Relaxed structures: P3221 SiO2(10-10) on R-3 MgPdF6(01-12)

1 cell of SiO2(10-10) on 1 of MgPdF6(01-12), with [1-210] along [2-1-10]; the film is strained by −0.3% and −1.4% in the plane and +0.5% along its normal. The learned potential PET-MAD placed the film on the substrate, for up to three pairs of terminations. DFT then relaxed up to 6 Å on each side of the interface, with the rest of the substrate held and the rest of the film rigid, and the same atoms of each slab alone.

The interface (36 F, 6 Mg, 30 O, 6 Pd and 15 Si atoms), relaxed in r2SCAN+rVV10:
93
Lattice="4.859 0 0 0 5.3086 0 0 0 57.6" pbc="T T F"
F 4.172 2.333 7.101
F 0.878 0.51 8.284
F 1.552 3.158 8.286
Pd 0.008 2.142 8.817
Mg 2.35 4.762 9.035
F 3.323 1.123 9.326
F 4.024 3.791 9.334
F 0.721 1.931 10.636
F 1.63 4.591 10.804
F 3.959 0.047 11.939
F 3.241 2.742 11.963
Mg 0.004 1.725 12.481
Pd 2.421 4.377 12.534
F 1.609 0.714 13.059
F 0.874 3.404 13.074
F 4.123 1.514 14.344
F 3.165 4.155 14.28
F 1.556 2.265 15.55
F 0.82 4.954 15.564
Pd 0 1.292 16.098
Mg 2.429 3.946 16.098
F 3.303 0.319 16.646
F 4.039 2.938 16.632
F 0.736 1.07 17.852
F 1.694 3.737 17.916
F 3.25 1.869 19.137
F 3.986 4.488 19.122
Mg 0 0.861 19.671
Pd 2.429 3.515 19.671
F 0.874 2.543 20.218
F 1.609 5.162 20.204
F 3.165 3.293 21.425
F 4.123 0.653 21.489
F 1.556 1.403 22.695
F 0.82 4.093 22.709
Mg 2.444 3.087 23.214
Pd 4.857 0.428 23.252
F 4.04 2.072 23.788
F 3.301 4.769 23.791
F 0.675 0.203 25.026
F 1.675 2.918 25.034
F 3.153 0.981 26.251
F 3.946 3.599 26.31
Pd 2.35 2.643 26.768
Mg 4.75 5.303 26.943
F 0.77 1.731 27.279
F 1.587 4.291 27.351
F 2.907 2.259 28.676
O 4.439 5.283 28.851
O 0.697 3.092 29.849
Si 2.202 2.682 30.127
Si 4.6 4.409 30.138
O 3.15 3.838 30.648
O 2.321 1.38 31.038
O 0.34 5.039 31.512
Si 1.316 0.804 32.172
O 0.413 2.009 32.765
O 2.224 0.191 33.355
O 3.19 3.129 33.949
Si 4.683 2.562 34.154
Si 2.248 4.336 34.469
O 0.76 3.761 34.688
O 4.672 1.379 35.259
O 2.797 4.92 35.866
Si 3.739 0.794 36.434
O 2.797 1.977 37.003
O 4.673 0.207 37.607
O 0.76 3.135 38.18
Si 2.248 2.56 38.4
Si 4.678 4.336 38.711
O 3.19 3.761 38.931
O 2.243 1.379 39.501
O 0.368 4.92 40.108
Si 1.309 0.794 40.676
O 0.368 1.977 41.245
O 2.244 0.207 41.849
O 3.189 3.135 42.422
Si 4.677 2.56 42.642
Si 2.248 4.336 42.953
O 0.76 3.761 43.173
O 4.672 1.379 43.743
O 2.792 4.92 44.354
Si 3.746 0.785 44.916
O 2.821 1.973 45.509
O 4.683 0.188 46.085
O 0.785 3.122 46.717
Si 2.278 2.546 46.909
Si 4.696 4.334 47.203
O 3.221 3.737 47.45
O 2.238 1.335 47.992
O 0.363 4.955 48.6
Si 1.21 0.889 49.161
O 1.016 1.577 50.485

The strained slab of P3221 SiO2(10-10) alone (30 O and 15 Si atoms), relaxed in r2SCAN+rVV10:
45
Lattice="4.859 0 0 0 5.3086 0 0 0 34.56" pbc="T T F"
O 4.576 0.511 6.669
O 1.49 3.615 6.819
Si 0.204 4.561 7.398
Si 2.566 2.762 7.571
O 4.003 3.313 7.67
O 2.252 1.591 8.561
O 0.706 4.814 8.972
Si 1.34 0.803 9.66
O 0.305 1.899 10.231
O 2.271 0.257 10.866
O 3.179 3.147 11.38
Si 4.662 2.555 11.612
Si 2.236 4.34 11.931
O 0.748 3.765 12.15
O 4.66 1.383 12.72
O 2.785 4.923 13.328
Si 3.726 0.798 13.895
O 2.785 1.981 14.465
O 4.661 0.211 15.069
O 0.747 3.139 15.642
Si 2.235 2.564 15.861
Si 4.665 4.34 16.173
O 3.177 3.765 16.392
O 2.23 1.383 16.962
O 0.355 4.923 17.57
Si 1.297 0.798 18.137
O 0.355 1.981 18.707
O 2.231 0.211 19.311
O 3.177 3.139 19.884
Si 4.665 2.564 20.104
Si 2.236 4.34 20.415
O 0.748 3.765 20.634
O 4.66 1.383 21.205
O 2.78 4.923 21.815
Si 3.733 0.789 22.377
O 2.809 1.977 22.97
O 4.67 0.191 23.547
O 0.773 3.126 24.178
Si 2.266 2.55 24.37
Si 4.684 4.338 24.665
O 3.209 3.741 24.911
O 2.226 1.339 25.454
O 0.35 4.959 26.062
Si 1.197 0.893 26.622
O 1.004 1.581 27.946

The interface (36 F, 6 Mg, 30 O, 6 Pd and 15 Si atoms), relaxed in r2SCAN+rVV10:
93
Lattice="4.859 0 0 0 5.3086 0 0 0 56" pbc="T T F"
F 4.172 2.333 6.706
F 0.878 0.51 7.888
F 1.552 3.158 7.891
Pd 0.008 2.142 8.422
Mg 2.35 4.762 8.64
F 3.323 1.123 8.931
F 4.024 3.791 8.939
F 0.721 1.931 10.241
F 1.63 4.591 10.409
F 3.959 0.047 11.544
F 3.241 2.742 11.568
Mg 0.004 1.725 12.086
Pd 2.421 4.377 12.139
F 1.609 0.714 12.664
F 0.874 3.404 12.678
F 4.123 1.514 13.949
F 3.165 4.155 13.885
F 1.556 2.265 15.155
F 0.82 4.954 15.169
Pd 0 1.292 15.703
Mg 2.429 3.946 15.703
F 4.039 2.938 16.237
F 3.303 0.319 16.251
F 0.736 1.07 17.457
F 1.694 3.737 17.521
F 3.25 1.869 18.742
F 3.986 4.488 18.727
Mg 0 0.861 19.275
Pd 2.429 3.515 19.275
F 0.874 2.543 19.823
F 1.609 5.162 19.809
F 3.165 3.293 21.03
F 4.123 0.653 21.094
F 1.556 1.403 22.3
F 0.82 4.093 22.314
Pd 0 0.429 22.85
Mg 2.44 3.086 22.838
F 4.048 2.075 23.382
F 3.306 4.77 23.398
F 0.705 0.203 24.612
F 1.686 2.899 24.677
F 3.175 0.995 25.828
F 3.969 3.577 25.902
Pd 2.374 2.631 26.415
Mg 4.787 5.265 26.465
F 0.813 1.689 26.947
F 1.58 4.266 26.988
O 4.252 0.101 28.309
F 2.913 2.38 28.349
Si 3.821 1.265 29.239
O 0.049 2.292 29.837
O 2.836 0.803 30.439
O 1.963 3.653 30.952
Si 0.495 3.041 31.189
Si 2.892 4.862 31.47
O 4.388 4.274 31.6
O 0.509 1.954 32.389
O 2.377 0.105 32.9
Si 1.473 1.304 33.502
O 2.445 2.458 34.084
O 0.56 0.697 34.685
O 4.473 3.625 35.258
Si 2.986 3.05 35.478
Si 0.555 4.826 35.789
O 2.043 4.25 36.009
O 2.99 1.868 36.579
O 0.007 0.1 37.186
Si 3.924 1.284 37.754
O 0.006 2.467 38.323
O 2.99 0.697 38.927
O 2.044 3.625 39.501
Si 0.556 3.05 39.72
Si 2.985 4.826 40.031
O 4.473 4.25 40.251
O 0.561 1.868 40.821
O 2.436 0.1 41.429
Si 1.494 1.284 41.996
O 2.436 2.467 42.566
O 0.56 0.697 43.17
O 4.473 3.625 43.743
Si 2.986 3.05 43.962
Si 0.559 4.833 44.275
O 2.041 4.24 44.514
O 2.957 1.829 45.032
O 0.059 0.176 45.66
Si 3.884 1.27 46.232
O 4.524 2.552 46.942
O 2.964 0.481 47.325
O 1.2 4.091 48.233
Si 2.65 4.62 48.316
Si 0.158 2.825 48.514
O 3.718 3.77 49.086
O 0.661 1.594 49.277

The strained slab of P3221 SiO2(10-10) alone (30 O and 15 Si atoms), relaxed in r2SCAN+rVV10:
45
Lattice="4.859 0 0 0 5.3086 0 0 0 34.56" pbc="T T F"
O 4.646 0.08 6.902
Si 4.19 1.038 7.972
O 0.023 2.411 8.428
O 3.013 0.742 9.052
O 2.027 3.639 9.598
Si 0.548 3.049 9.812
Si 2.966 4.831 10.125
O 4.462 4.258 10.318
O 0.563 1.888 10.943
O 2.429 0.098 11.531
Si 1.501 1.288 12.109
O 2.452 2.464 12.681
O 0.577 0.69 13.287
O 4.491 3.618 13.86
Si 3.003 3.044 14.079
Si 0.572 4.819 14.391
O 2.06 4.244 14.61
O 3.007 1.862 15.18
O 0.024 0.094 15.788
Si 3.941 1.278 16.356
O 0.024 2.46 16.925
O 3.007 0.69 17.529
O 2.061 3.618 18.102
Si 0.573 3.044 18.322
Si 3.002 4.819 18.633
O 4.49 4.244 18.852
O 0.578 1.862 19.423
O 2.453 0.094 20.03
Si 1.511 1.278 20.598
O 2.453 2.46 21.167
O 0.577 0.69 21.771
O 4.491 3.618 22.344
Si 3.003 3.044 22.564
Si 0.577 4.827 22.876
O 2.058 4.233 23.115
O 2.974 1.823 23.633
O 0.077 0.17 24.261
Si 3.901 1.264 24.833
O 4.541 2.546 25.544
O 2.981 0.475 25.926
O 1.217 4.085 26.834
Si 2.667 4.614 26.917
Si 0.175 2.818 27.115
O 3.735 3.764 27.687
O 0.678 1.588 27.878
